Relaxed structures from a DFT study of Zn on Al's site in GaAl7N8 (Cm)

They can include metastable forms and reference structures, such as a clean host or a free molecule. Learned potentials proposed many of the starting structures, and made any amorphous part.

A periodic cell (Al27Ga4N32Zn, charge -1), relaxed in r2SCAN:
64
Lattice="-5.0094 -6.2314 -5.3961 5.0094 -6.2314 5.3961 -5.0098 -6.2314 5.3975" pbc="T T T"
Ga -5.009 -6.23 -5.393
Al -5.018 -7.785 -2.689
N -4.38 -9.344 -1.838
Al -2.479 -9.342 -1.808
N -4.566 -6.229 -1.797
Zn -2.534 -6.231 -1.806
Al -2.478 -3.119 -1.808
N -6.913 -12.462 0.003
Al -5.007 -12.46 0.003
N -6.965 -9.334 -0.011
Ga -5.015 -9.343 -0.003
N -1.901 -9.346 0.005
Ga -0.011 -6.23 0.004
N -1.899 -3.113 0.005
N -1.92 -6.229 0.114
Al -7.505 -10.897 0.912
N -4.388 -10.935 0.911
Al -2.502 -10.899 0.902
N 0.613 -10.874 0.922
N -4.396 -7.759 0.927
Al -2.496 -7.786 0.915
N 0.622 -7.827 0.929
Al -2.498 -4.673 0.914
N 0.62 -4.633 0.931
N 0.611 -1.587 0.923
N -6.862 -14.116 2.641
N -6.862 -10.807 2.642
Al -5.008 -14.021 2.7
N -1.914 -14.034 2.69
Al -5.008 -10.902 2.699
N -1.914 -10.89 2.691
Al -0.007 -10.904 2.705
Al -5.007 -7.788 2.704
N -1.895 -7.8 2.719
Al 0.002 -7.795 2.703
N -1.896 -4.659 2.717
Al 0.002 -4.666 2.705
N -4.411 -15.584 3.605
Al -2.515 -15.573 3.593
N -4.375 -12.461 3.562
Al -2.47 -12.462 3.597
Al -2.513 -9.35 3.594
N -4.409 -9.338 3.604
N 0.63 -9.347 3.559
N -4.38 -6.232 3.562
Al -2.482 -6.229 3.597
N 0.59 -6.231 3.596
Al 2.496 -6.229 3.595
Al -5.003 -15.577 5.404
N -1.919 -12.46 5.417
Al -0.005 -12.463 5.397
N -1.954 -9.358 5.386
Al -5.002 -9.347 5.402
Ga -0.004 -9.348 5.394
N 3.055 -6.231 5.395
Al -2.501 -14.017 6.311
Al -2.504 -10.906 6.311
N 0.61 -10.935 6.323
Al -2.497 -7.794 6.307
N 0.618 -7.755 6.308
Al 2.504 -7.794 6.298
N -1.896 -14.001 8.107
N -1.895 -10.922 8.106
Al 0.004 -10.905 8.103

A periodic cell (Al27Ga4N32Zn, charge +1, atomic moments summing to 1.5 μB), relaxed in r2SCAN:
64
Lattice="-5.0094 -6.2314 -5.3961 5.0094 -6.2314 5.3961 -5.0098 -6.2314 5.3975" pbc="T T T"
Al -5.011 -7.813 -2.71
Al -2.496 -9.355 -1.781
N -4.384 -9.346 -1.835
N -4.533 -6.23 -1.788
Zn -2.506 -6.23 -1.773
Al -2.496 -3.105 -1.781
N -6.967 -9.335 -0.005
Ga -5.012 -9.344 -0.001
N -1.9 -9.342 0.009
N -1.899 -3.117 0.009
N -1.947 -6.23 0.102
Al -7.516 -10.907 0.875
N -4.389 -10.934 0.913
Al -2.496 -10.903 0.899
N 0.613 -10.875 0.917
N -4.399 -7.763 0.929
Al -2.507 -7.809 0.938
N 0.608 -7.819 0.924
Al -2.507 -4.651 0.938
N 0.608 -4.642 0.924
N 0.613 -1.586 0.917
N -6.874 -14.088 2.64
N -6.874 -10.835 2.64
Al -4.978 -14.016 2.691
N -1.905 -14.02 2.699
Al -4.979 -10.907 2.691
N -1.905 -10.903 2.699
Al -0.002 -10.879 2.686
Al -5.001 -7.786 2.708
N -1.896 -7.8 2.722
Al 0 -7.787 2.706
N -1.896 -4.66 2.721
Al 0 -4.673 2.707
N -4.418 -15.574 3.599
Al -2.51 -15.574 3.595
N -4.386 -12.462 3.565
Al -2.482 -12.461 3.602
N -4.417 -9.349 3.599
Al -2.51 -9.349 3.595
N 0.625 -9.346 3.562
N -4.382 -6.23 3.561
Al -2.485 -6.23 3.597
N 0.593 -6.23 3.594
Al 2.49 -6.23 3.6
Al -5.004 -15.576 5.399
Ga -5.007 -12.462 5.394
N -1.912 -12.461 5.408
Al -0.005 -12.462 5.433
N -1.957 -9.356 5.392
Al -5.004 -9.348 5.398
Ga -0.002 -9.348 5.396
N -1.896 -6.23 5.396
Al 0.01 -6.23 5.392
N 3.055 -6.23 5.393
Al -2.503 -14.015 6.306
Al -2.503 -10.907 6.306
N 0.61 -10.93 6.325
Al -2.506 -7.784 6.271
N 0.62 -7.757 6.309
Al 2.514 -7.789 6.295
N -1.895 -14.013 8.099
N -1.895 -10.909 8.099
Al 0.008 -10.906 8.104
Ga -0.004 -12.462 10.787

A periodic cell (Al27Ga4N32Zn, atomic moments summing to 0.8 μB), relaxed in r2SCAN:
64
Lattice="-5.0094 -6.2314 -5.3961 5.0094 -6.2314 5.3961 -5.0098 -6.2314 5.3975" pbc="T T T"
Al -5 -7.816 -2.706
N -4.38 -9.352 -1.833
Al -2.48 -9.357 -1.802
N -4.549 -6.23 -1.786
Zn -2.489 -6.23 -1.811
Al -2.48 -3.103 -1.802
N -6.907 -12.461 0.003
Al -5.002 -12.462 0.005
N -6.967 -9.332 -0.011
Ga -5.013 -9.347 0.001
N -1.898 -9.349 0.007
Ga -0.008 -6.23 -0.008
N -1.898 -3.111 0.006
N -1.953 -6.231 0.113
Al -7.504 -10.898 0.898
N -4.389 -10.934 0.919
Al -2.496 -10.903 0.901
N 0.616 -10.873 0.917
N -4.4 -7.764 0.93
Al -2.504 -7.808 0.926
N 0.61 -7.817 0.923
Al -2.503 -4.654 0.926
N 0.61 -4.644 0.923
N 0.617 -1.588 0.917
N -6.888 -14.108 2.649
N -6.888 -10.815 2.649
Al -5.012 -14.021 2.696
N -1.9 -14.018 2.699
Al -5.012 -10.902 2.696
N -1.899 -10.904 2.699
Al 0.009 -10.877 2.691
Al -5.008 -7.786 2.709
N -1.896 -7.802 2.719
Al 0.002 -7.787 2.706
N -1.896 -4.658 2.719
Al 0.002 -4.673 2.705
N -4.414 -15.576 3.597
Al -2.511 -15.571 3.595
N -4.391 -12.462 3.558
Al -2.49 -12.462 3.599
Al -2.511 -9.352 3.594
N -4.415 -9.347 3.598
N 0.628 -9.34 3.563
N -4.379 -6.23 3.56
Al -2.483 -6.23 3.598
N 0.59 -6.229 3.599
Al 2.495 -6.23 3.595
Al -5 -15.576 5.397
N -1.912 -12.462 5.405
Al -0.003 -12.461 5.435
N -1.958 -9.359 5.385
Al -5.001 -9.348 5.398
Ga -0.004 -9.345 5.397
Ga -5.008 -6.231 5.395
N 3.057 -6.23 5.395
Al -2.5 -14.016 6.309
Al -2.5 -10.907 6.308
N 0.61 -10.928 6.326
Al -2.494 -7.792 6.293
N 0.621 -7.758 6.316
Al 2.513 -7.789 6.297
N -1.898 -14 8.102
N -1.898 -10.923 8.102
Al 0 -10.906 8.105

A periodic cell (Al27Ga4N32Zn, charge -1), relaxed in r2SCAN:
64
Lattice="-5.0094 -6.2314 -5.3961 5.0094 -6.2314 5.3961 -5.0098 -6.2314 5.3975" pbc="T T T"
Al -5.004 -7.786 -2.696
N -4.377 -9.346 -1.849
Al -2.489 -9.342 -1.806
N -4.418 -6.23 -1.794
Al -2.506 -6.223 -1.796
Al -2.48 -3.123 -1.79
N -6.931 -9.251 -0.057
Ga -0.01 -12.457 0.002
Ga -5.023 -9.346 -0.002
N -1.919 -9.337 -0.008
Al -0.004 -9.349 0.004
Al -5.003 -6.231 0.006
N -1.957 -6.239 0.016
Ga -0.006 -6.234 -0.002
N -1.899 -3.104 0.022
Zn -7.53 -10.912 0.915
N -4.391 -10.937 0.923
Al -2.49 -10.901 0.905
N 0.469 -10.872 0.924
N -4.392 -7.753 0.927
Al -2.507 -7.797 0.905
N 0.616 -7.819 0.921
Al -2.498 -4.669 0.907
N 0.611 -4.644 0.921
N 0.615 -1.588 0.921
N -6.907 -14.015 2.702
Al -5.007 -14.016 2.702
N -1.893 -14.014 2.689
Al -5.007 -10.907 2.71
N -1.915 -10.899 2.716
Al -0.01 -10.902 2.702
Al -5.005 -7.787 2.702
N -1.894 -7.804 2.688
Al 0.003 -7.796 2.699
N -1.897 -4.67 2.7
Al 0.002 -4.67 2.703
N -6.863 -10.908 2.827
N -4.419 -15.575 3.595
Al -2.507 -15.57 3.594
N -4.372 -12.472 3.565
Al -2.482 -12.464 3.603
N -4.408 -9.336 3.603
Al -2.51 -9.344 3.6
N 0.626 -9.347 3.564
N -4.384 -6.232 3.558
Al -2.481 -6.241 3.6
N 0.6 -6.231 3.582
Al 2.496 -6.233 3.587
N -1.859 -6.331 5.34
N -1.899 -12.447 5.408
N -1.956 -9.36 5.403
Al -5.003 -9.344 5.401
Ga -0.006 -9.344 5.398
Al 0 -6.237 5.394
N 3.035 -6.237 5.383
Al -2.496 -14.017 6.296
Al -2.504 -10.907 6.306
N 0.617 -10.934 6.321
Al -2.496 -7.781 6.293
N 0.62 -7.764 6.325
Al 2.506 -7.785 6.303
N -1.896 -14.018 8.1
N -1.892 -10.908 8.099
Al 0.009 -10.906 8.103

A periodic cell (Al27Ga4N32Zn, charge +1, atomic moments summing to 1.5 μB), relaxed in r2SCAN:
64
Lattice="-5.0094 -6.2314 -5.3961 5.0094 -6.2314 5.3961 -5.0098 -6.2314 5.3975" pbc="T T T"
Al -5.005 -7.788 -2.693
N -4.384 -9.348 -1.841
Al -2.485 -9.349 -1.806
N -4.419 -6.235 -1.794
Al -2.515 -6.241 -1.78
Al -2.488 -3.102 -1.769
N -6.942 -9.273 -0.061
N -1.962 -12.457 0
Ga -4.993 -9.354 -0.008
N -1.907 -9.348 -0.001
Al -4.998 -6.231 0.005
N -1.956 -6.239 0.016
Ga -0.007 -6.227 0.001
N -1.899 -3.105 0.025
Al 0.004 -3.119 0.005
Zn -7.497 -10.924 0.942
N -4.399 -10.934 0.926
Al -2.499 -10.896 0.911
N 0.499 -10.873 0.924
N -4.4 -7.765 0.923
Al -2.499 -7.797 0.906
N 0.612 -7.817 0.923
Al -2.499 -4.67 0.904
N 0.616 -4.643 0.921
N 0.612 -1.585 0.922
N -6.909 -14.014 2.706
Al -5.009 -14.012 2.702
N -1.897 -14.014 2.699
Al -5.002 -10.902 2.711
N -1.904 -10.901 2.707
Al -0.001 -10.9 2.74
Al -5.007 -7.791 2.704
N -1.896 -7.805 2.692
Al 0.005 -7.792 2.703
N -1.895 -4.671 2.697
Al 0.005 -4.673 2.696
N -6.896 -10.905 2.808
N -4.42 -15.577 3.587
Al -2.522 -15.579 3.554
N -4.386 -12.462 3.563
Al -2.488 -12.463 3.601
N -4.416 -9.342 3.602
Al -2.511 -9.343 3.594
N 0.626 -9.342 3.567
N -4.385 -6.229 3.553
Al -2.489 -6.237 3.562
N 0.602 -6.23 3.589
Al 2.503 -6.227 3.586
N -1.871 -6.308 5.333
Al -5.011 -15.546 5.376
N -1.898 -12.462 5.402
N -1.951 -9.351 5.396
Ga 0.002 -9.346 5.4
Ga -5.015 -6.254 5.373
Al 0.028 -6.229 5.384
Al -2.515 -14.002 6.329
Al -2.508 -10.909 6.312
N 0.615 -10.935 6.318
Al -2.508 -7.794 6.319
N 0.614 -7.755 6.319
Al 2.512 -7.789 6.306
N -1.896 -14.019 8.107
N -1.897 -10.908 8.098
Al 0 -10.905 8.092

A periodic cell (Al27Ga4N32Zn, atomic moments summing to 0.8 μB), relaxed in r2SCAN:
64
Lattice="-5.0094 -6.2314 -5.3961 5.0094 -6.2314 5.3961 -5.0098 -6.2314 5.3975" pbc="T T T"
Al -5.002 -7.784 -2.697
N -4.386 -9.344 -1.84
Al -2.488 -9.342 -1.809
N -4.417 -6.227 -1.799
Al -2.508 -6.231 -1.791
Al -2.483 -3.107 -1.786
N -6.963 -9.251 -0.062
N -1.952 -12.451 -0.004
Ga -5.017 -9.358 -0.002
N -1.913 -9.339 -0.007
Al -5.002 -6.227 0.003
N -1.958 -6.237 0.012
Ga -0.007 -6.22 -0.003
N -1.894 -3.101 0.018
Zn -7.496 -10.921 0.911
N -4.398 -10.938 0.922
Al -2.501 -10.891 0.905
N 0.488 -10.846 0.919
N -4.405 -7.761 0.918
Al -2.506 -7.793 0.903
N 0.611 -7.806 0.921
Al -2.496 -4.666 0.901
N 0.615 -4.636 0.921
N 0.622 -1.579 0.92
N -6.907 -14.013 2.701
Al -5.005 -14.009 2.695
N -1.89 -14.007 2.691
Al -5.008 -10.908 2.707
N -1.901 -10.896 2.701
Al 0.003 -10.89 2.73
Al -5.006 -7.787 2.7
N -1.898 -7.801 2.686
Al 0.002 -7.785 2.7
N -1.897 -4.665 2.696
Al 0.003 -4.668 2.699
N -6.888 -10.906 2.81
N -4.421 -15.571 3.585
Al -2.516 -15.566 3.563
N -4.377 -12.463 3.561
Al -2.483 -12.458 3.599
N -4.413 -9.34 3.597
Al -2.508 -9.341 3.595
N 0.628 -9.333 3.564
N -4.38 -6.226 3.551
Al -2.477 -6.235 3.586
N 0.604 -6.225 3.589
Al 2.504 -6.223 3.585
N -1.864 -6.315 5.342
Al -5.015 -15.54 5.379
N -1.898 -12.448 5.4
N -1.952 -9.357 5.395
Al -5 -9.341 5.399
Ga -0.001 -9.342 5.399
Ga -5 -6.241 5.379
Al 0.007 -6.24 5.391
Al -2.51 -13.993 6.308
Al -2.503 -10.904 6.303
N 0.619 -10.932 6.316
Al -2.489 -7.787 6.296
N 0.628 -7.757 6.319
Al 2.517 -7.784 6.302
N -1.897 -14.01 8.1
N -1.895 -10.903 8.096
Al 0.005 -10.901 8.092

A periodic cell (Al27Ga4N32Zn, charge -1), relaxed in r2SCAN:
64
Lattice="-5.0094 -6.2314 -5.3961 5.0094 -6.2314 5.3961 -5.0098 -6.2314 5.3975" pbc="T T T"
Al -4.997 -7.789 -2.687
N -4.378 -9.361 -1.846
Al -2.485 -9.344 -1.804
Al -2.516 -6.235 -1.8
Al -2.485 -3.114 -1.796
N -4.374 -6.332 -1.74
N -6.955 -9.336 -0.006
Ga -5.009 -9.343 -0.01
N -1.901 -9.348 -0.001
Al -4.997 -6.242 -0.001
N -1.949 -6.23 0.012
Ga -0.005 -6.234 0.004
N -1.893 -3.114 0.018
Al 0.007 -3.112 0.008
N 0.655 -10.875 0.805
Al -7.512 -10.907 0.898
N -4.415 -10.935 0.907
Al -2.516 -10.902 0.908
N -4.391 -7.77 0.934
Al -2.501 -7.797 0.907
N 0.614 -7.822 0.923
Al -2.506 -4.669 0.905
N 0.617 -4.643 0.922
N 0.616 -1.587 0.922
N -6.899 -14.021 2.695
Al -5.007 -14.014 2.701
N -1.893 -14.025 2.703
N -6.898 -10.91 2.7
Al -4.99 -10.907 2.703
N -2.042 -10.9 2.699
Zn -0.018 -10.903 2.7
Al -5.008 -7.79 2.702
N -1.894 -7.793 2.702
Al 0.011 -7.794 2.71
N -1.899 -4.669 2.702
Al 0.002 -4.67 2.699
N -4.38 -6.239 3.542
N -4.416 -15.572 3.579
Al -2.513 -15.574 3.593
N -4.399 -12.472 3.572
Al -2.496 -12.457 3.591
Al -2.523 -9.351 3.589
N -4.434 -9.337 3.608
N 0.672 -9.252 3.617
Al -2.487 -6.235 3.596
N 0.595 -6.216 3.588
Al 2.498 -6.233 3.589
Al -4.996 -15.585 5.391
N -1.903 -12.463 5.4
N -1.96 -9.349 5.396
Ga 0.001 -9.338 5.388
N -1.892 -6.24 5.394
Al 0.009 -6.235 5.391
N 3.052 -6.231 5.389
Al -2.501 -14.017 6.302
Al -2.498 -10.91 6.299
N 0.611 -10.936 6.317
Al -2.5 -7.787 6.3
Al 2.508 -7.787 6.306
N 0.617 -7.747 6.33
N -1.89 -14.011 8.092
N -1.892 -10.908 8.097
Al 0.009 -10.909 8.096
Ga 0.003 -12.454 10.786

A periodic cell (Al27Ga4N32Zn, charge +1, atomic moments summing to 1.5 μB), relaxed in r2SCAN:
64
Lattice="-5.0094 -6.2314 -5.3961 5.0094 -6.2314 5.3961 -5.0098 -6.2314 5.3975" pbc="T T T"
Al -5.012 -7.81 -2.695
N -4.379 -9.361 -1.833
Al -2.483 -9.348 -1.805
Al -2.498 -6.231 -1.8
Al -2.446 -3.119 -1.799
N -4.399 -6.309 -1.732
N -6.961 -9.342 -0.003
Ga -5.008 -9.341 -0.003
N -1.899 -9.341 -0.003
Al -5.007 -6.244 0.034
N -1.954 -6.231 0.002
N -1.898 -3.117 0.009
Al 0.009 -3.116 0.011
N 0.638 -10.851 0.828
Al -7.491 -10.902 0.901
N -4.403 -10.936 0.919
Al -2.504 -10.895 0.872
N -4.394 -7.771 0.94
Al -2.502 -7.794 0.904
N 0.616 -7.816 0.908
Al -2.497 -4.671 0.911
N 0.614 -4.644 0.922
N 0.613 -1.582 0.927
N -6.908 -14.015 2.7
Al -5.005 -14.019 2.694
N -1.898 -14.027 2.7
N -6.907 -10.912 2.699
Al -5.002 -10.908 2.702
N -2.023 -10.907 2.703
Zn 0.009 -10.944 2.676
Al -5.004 -7.788 2.71
N -1.9 -7.793 2.7
Al -0.011 -7.767 2.669
N -1.895 -4.67 2.702
Al -0.001 -4.673 2.696
N -4.412 -15.568 3.573
Al -2.51 -15.583 3.588
N -4.391 -12.465 3.558
Al -2.492 -12.492 3.617
N -4.429 -9.348 3.605
Al -2.526 -9.322 3.608
N 0.658 -9.264 3.605
N -4.382 -6.229 3.557
Al -2.486 -6.226 3.594
N 0.599 -6.232 3.593
Al 2.504 -6.229 3.587
Al -5.005 -15.555 5.362
Ga -5.01 -12.455 5.395
N -1.902 -12.462 5.409
Ga -0.014 -9.358 5.417
N -1.958 -9.346 5.4
N -1.9 -6.232 5.397
Al 0.007 -6.233 5.39
N 3.054 -6.232 5.392
Ga 5.001 -6.241 5.387
Al -2.497 -14.018 6.302
Al -2.501 -10.91 6.307
N 0.617 -10.937 6.32
Al -2.501 -7.78 6.304
N 0.618 -7.754 6.312
Al 2.515 -7.792 6.301
N -1.897 -14.016 8.098
N -1.894 -10.908 8.098
Al 0.005 -10.903 8.098

A periodic cell (Al27Ga4N32Zn, atomic moments summing to 0.8 μB), relaxed in r2SCAN:
64
Lattice="-5.0094 -6.2314 -5.3961 5.0094 -6.2314 5.3961 -5.0098 -6.2314 5.3975" pbc="T T T"
Al -4.995 -7.802 -2.692
N -4.375 -9.359 -1.841
Al -2.481 -9.342 -1.805
Al -2.514 -6.232 -1.806
Al -2.485 -3.116 -1.802
N -4.397 -6.321 -1.746
N -6.958 -9.34 -0.003
Ga -5.004 -9.339 -0.008
N -1.896 -9.336 -0.002
Al -4.996 -6.237 0.013
N -1.953 -6.225 -0.001
Ga 0.001 -6.225 0.001
N -1.898 -3.111 0.004
N 0.64 -10.869 0.815
Al -7.51 -10.908 0.896
N -4.395 -10.929 0.922
Al -2.494 -10.893 0.878
N -4.393 -7.767 0.935
Al -2.5 -7.788 0.904
N 0.616 -7.812 0.919
Al -2.502 -4.665 0.904
N 0.616 -4.638 0.92
N 0.617 -1.585 0.92
N -6.899 -14.011 2.699
Al -5 -14.01 2.699
N -1.891 -14.024 2.7
N -6.909 -10.907 2.698
Al -5.005 -10.902 2.703
N -2.03 -10.89 2.711
Zn 0.028 -10.909 2.696
Al -5.005 -7.785 2.703
N -1.896 -7.782 2.698
Al 0.005 -7.767 2.699
N -1.895 -4.664 2.698
Al 0.005 -4.667 2.699
N -4.379 -6.234 3.543
N -4.412 -15.563 3.58
Al -2.51 -15.577 3.59
N -4.384 -12.455 3.564
Al -2.481 -12.483 3.613
N -4.426 -9.342 3.602
Al -2.518 -9.313 3.61
N 0.636 -9.25 3.614
Al -2.485 -6.222 3.594
N 0.599 -6.212 3.593
Al 2.501 -6.226 3.589
Al -4.994 -15.569 5.385
N -1.898 -12.46 5.41
Al -5 -9.342 5.404
N -1.957 -9.341 5.405
Ga -0.002 -9.336 5.409
Ga -5.002 -6.229 5.384
N -1.889 -6.231 5.395
Al 0.017 -6.229 5.393
N 3.057 -6.229 5.391
Al -2.498 -14.016 6.305
Al -2.497 -10.905 6.307
N 0.616 -10.931 6.318
Al -2.496 -7.777 6.304
Al 2.513 -7.786 6.301
N 0.621 -7.742 6.328
N -1.897 -14.016 8.1
N -1.889 -10.904 8.099
Al 0.011 -10.901 8.098

A periodic cell (Al55Ga8N64Zn, charge -1), relaxed in r2SCAN:
128
Lattice="-10.0192 -6.2314 0.0014 10.0192 -6.2314 -0.0014 -0.0004 -6.2314 10.7936" pbc="T T T"
Al 0.006 -9.35 0.003
N -1.901 -9.347 0.001
N -6.912 -6.232 0.001
Al -5.006 -6.231 0.007
N 3.104 -6.232 0
Al 5.008 -6.231 -0.001
N 8.053 -6.232 -0.002
Ga 10.014 -6.231 0.005
Ga -5.022 -3.124 0.002
N -1.901 -3.116 0.001
Al 0.007 -3.112 0.002
Ga 4.998 -3.108 0
Al -2.511 -10.898 0.907
N 0.608 -10.872 0.921
Al 2.509 -10.903 0.914
Al -7.51 -7.792 0.915
N -4.38 -7.755 0.918
Al -2.497 -7.792 0.907
N 0.615 -7.823 0.924
Al 2.512 -7.789 0.908
N 5.614 -7.759 0.919
Al 7.508 -7.797 0.905
N -4.38 -4.708 0.918
Al -2.496 -4.672 0.907
Al 2.513 -4.674 0.908
N 5.614 -4.704 0.919
N 0.615 -4.64 0.925
N 0.608 -1.59 0.921
N 3.149 -10.81 2.641
N -6.871 -7.887 2.642
Al -5.006 -10.905 2.707
N -1.917 -10.887 2.692
Al -0.01 -10.907 2.704
Al 5 -10.904 2.698
Al -5.02 -7.791 2.699
N -1.895 -7.791 2.702
Al 0.004 -7.792 2.704
N 3.112 -7.772 2.703
Al 5.013 -7.79 2.706
N 8.102 -7.809 2.69
Al 10.009 -7.788 2.703
N -1.895 -4.673 2.702
Al 0.004 -4.671 2.705
N 3.113 -4.693 2.703
Al -2.466 -12.464 3.597
N 0.437 -12.463 3.599
Zn 2.47 -12.464 3.584
Al 2.526 -9.352 3.587
Al 7.502 -9.35 3.592
Al -7.493 -9.344 3.588
N -4.41 -9.349 3.605
Al -2.517 -9.346 3.593
N 0.622 -9.344 3.56
N 5.609 -9.346 3.604
N -4.382 -6.232 3.561
Al -2.495 -6.232 3.597
N 0.593 -6.232 3.6
Al 2.498 -6.232 3.592
N 5.644 -6.232 3.561
N 0.622 -3.12 3.561
Ga 0.001 -15.573 5.393
N -1.925 -12.463 5.417
Al -0.009 -12.463 5.395
Ga 4.989 -12.463 5.396
N -6.917 -9.351 5.402
Ga 0.001 -9.352 5.393
Al 5.009 -9.351 5.397
Al -5.01 -9.343 5.398
N -1.955 -9.349 5.396
N 3.103 -9.344 5.401
N 8.064 -9.346 5.395
N -1.901 -6.232 5.4
Al 0.004 -6.231 5.398
N 3.051 -6.232 5.395
Ga 5.01 -6.231 5.393
N 3.084 -12.463 5.501
Al -2.51 -14.019 6.306
N 0.608 -13.99 6.324
Al 2.508 -14.016 6.305
Al -7.509 -10.901 6.304
N -4.403 -10.87 6.325
Al -2.51 -10.908 6.306
N 0.608 -10.936 6.323
Al 2.508 -10.91 6.304
N 5.635 -10.866 6.323
Al 7.518 -10.906 6.302
N -4.384 -7.828 6.324
Al -2.501 -7.789 6.303
N 0.615 -7.754 6.322
Al 2.51 -7.794 6.303
N 5.617 -7.823 6.323
N 0.615 -4.707 6.322
N -1.9 -14.018 8.1
Al 0.002 -14.02 8.096
N 3.111 -14.034 8.108
N -6.912 -10.903 8.1
Al -5.012 -10.903 8.101
N -1.9 -10.909 8.1
Al 0.002 -10.906 8.096
N 3.111 -10.893 8.107
Al 5.008 -10.9 8.094
N 8.122 -10.91 8.098
Al -5.011 -7.795 8.095
N -1.897 -7.785 8.1
Al 0.002 -7.787 8.1
N 3.108 -7.793 8.099
Al 5.008 -7.791 8.099
Al 0.002 -4.676 8.099
Al -2.488 -15.579 8.995
N 0.589 -15.58 8.993
Al 2.495 -15.578 8.989
Al -7.498 -12.464 9
N -4.417 -12.463 8.995
Al -2.513 -12.464 8.992
N 0.625 -12.463 8.955
Al 2.525 -12.463 8.988
N 5.599 -12.463 8.991
Al 7.503 -12.464 8.989
N -4.383 -9.35 8.959
Al -2.488 -9.348 8.995
N 0.589 -9.346 8.993
Al 2.495 -9.349 8.989
N 5.636 -9.345 8.957
N 0.624 -6.232 8.959
N 3.047 -15.574 10.777
N -1.947 -12.463 10.791
Ga 0.006 -12.462 10.792
N 3.047 -9.352 10.777

A periodic cell (Al27Ga4N32Zn, charge -1), relaxed in HSE06:
64
Lattice="-5.0094 -6.2314 -5.3961 5.0094 -6.2314 5.3961 -5.0098 -6.2314 5.3975" pbc="T T T"
Ga -5.006 -6.23 -5.393
Al -5.016 -7.785 -2.69
N -4.384 -9.345 -1.835
Al -2.479 -9.342 -1.809
N -4.565 -6.23 -1.795
Zn -2.53 -6.23 -1.806
Al -2.479 -3.119 -1.809
N -6.913 -12.462 0.004
Al -5.007 -12.461 0.004
N -6.963 -9.333 -0.012
Ga -5.014 -9.343 -0.002
N -1.901 -9.345 0.004
Ga -0.011 -6.23 0.001
N -1.901 -3.115 0.004
N -1.918 -6.23 0.115
Al -7.503 -10.896 0.912
N -4.388 -10.933 0.91
Al -2.501 -10.898 0.901
N 0.613 -10.874 0.92
N -4.399 -7.761 0.928
Al -2.496 -7.785 0.915
N 0.621 -7.825 0.927
Al -2.497 -4.675 0.915
N 0.62 -4.635 0.928
N 0.611 -1.587 0.921
N -6.863 -14.116 2.642
N -6.863 -10.807 2.642
Al -5.008 -14.021 2.698
N -1.915 -14.034 2.69
Al -5.008 -10.902 2.698
N -1.915 -10.889 2.691
Al -0.006 -10.906 2.705
Al -5.008 -7.787 2.707
N -1.897 -7.801 2.72
Al 0.002 -7.794 2.702
N -1.897 -4.659 2.719
Al 0.002 -4.667 2.703
N -4.41 -15.583 3.604
Al -2.515 -15.573 3.594
N -4.375 -12.461 3.561
Al -2.468 -12.462 3.598
N -4.41 -9.34 3.604
Al -2.514 -9.35 3.595
N 0.626 -9.346 3.561
N -4.381 -6.23 3.563
Al -2.482 -6.23 3.598
N 0.589 -6.231 3.596
Al 2.496 -6.23 3.597
Al -5.003 -15.576 5.402
N -1.92 -12.461 5.418
Al -0.006 -12.462 5.399
N -1.953 -9.358 5.385
Al -5.003 -9.347 5.401
Ga -0.005 -9.348 5.394
N 3.059 -6.23 5.396
Al -2.501 -14.017 6.312
Al -2.502 -10.906 6.312
N 0.609 -10.932 6.324
Al -2.495 -7.796 6.308
N 0.62 -7.758 6.305
Al 2.507 -7.794 6.297
N -1.898 -14 8.108
N -1.898 -10.923 8.108
Al 0.002 -10.904 8.103

A periodic cell (Al27Ga4N32Zn, charge +1, net moment 2 μB), relaxed in HSE06:
64
Lattice="-5.0094 -6.2314 -5.3961 5.0094 -6.2314 5.3961 -5.0098 -6.2314 5.3975" pbc="T T T"
Al -5.015 -7.838 -2.728
Al -2.508 -9.368 -1.771
N -4.387 -9.347 -1.83
N -4.551 -6.23 -1.797
Zn -2.453 -6.23 -1.729
N -6.966 -9.339 -0.006
Ga -5.019 -9.345 0.004
N -1.903 -9.341 0.01
Ga 0.003 -6.23 0.015
N -1.903 -3.118 0.01
Al -5.006 -6.23 0.068
N -1.95 -6.23 0.112
Al -7.528 -10.907 0.853
N -4.39 -10.935 0.913
Al -2.498 -10.906 0.896
N 0.606 -10.872 0.907
N -4.399 -7.769 0.934
Al -2.507 -7.804 0.939
N 0.613 -7.818 0.925
Al -2.507 -4.656 0.939
N 0.613 -4.642 0.925
N 0.606 -1.588 0.907
N -6.875 -14.094 2.625
N -6.875 -10.829 2.624
Al -4.958 -14.01 2.692
N -1.901 -14.018 2.699
Al -4.958 -10.913 2.692
N -1.901 -10.905 2.698
Al -0.006 -10.853 2.668
Al -5.001 -7.792 2.713
N -1.895 -7.803 2.721
Al 0.002 -7.785 2.705
N -1.895 -4.657 2.72
Al 0.003 -4.676 2.705
N -4.416 -15.567 3.597
Al -2.508 -15.574 3.596
N -4.381 -12.462 3.572
Al -2.479 -12.462 3.606
N -4.416 -9.356 3.596
Al -2.508 -9.349 3.596
N 0.623 -9.344 3.566
Al 2.502 -9.324 3.626
N -4.385 -6.23 3.559
Al -2.487 -6.23 3.586
N 0.592 -6.231 3.597
Al 2.488 -6.23 3.599
Al -5.007 -15.566 5.395
N -1.9 -12.462 5.411
Al -5.006 -9.357 5.394
N -1.957 -9.352 5.391
Ga -0.009 -9.347 5.401
N -1.903 -6.23 5.388
Al 0.006 -6.23 5.393
N 3.053 -6.23 5.39
Ga 4.998 -6.23 5.383
Al -2.519 -7.785 6.249
Al -2.502 -14.023 6.307
Al -2.502 -10.9 6.306
N 0.61 -10.923 6.331
N 0.619 -7.757 6.309
Al 2.512 -7.786 6.292
N -1.895 -14.018 8.101
N -1.894 -10.905 8.101
Al 0.008 -10.9 8.109
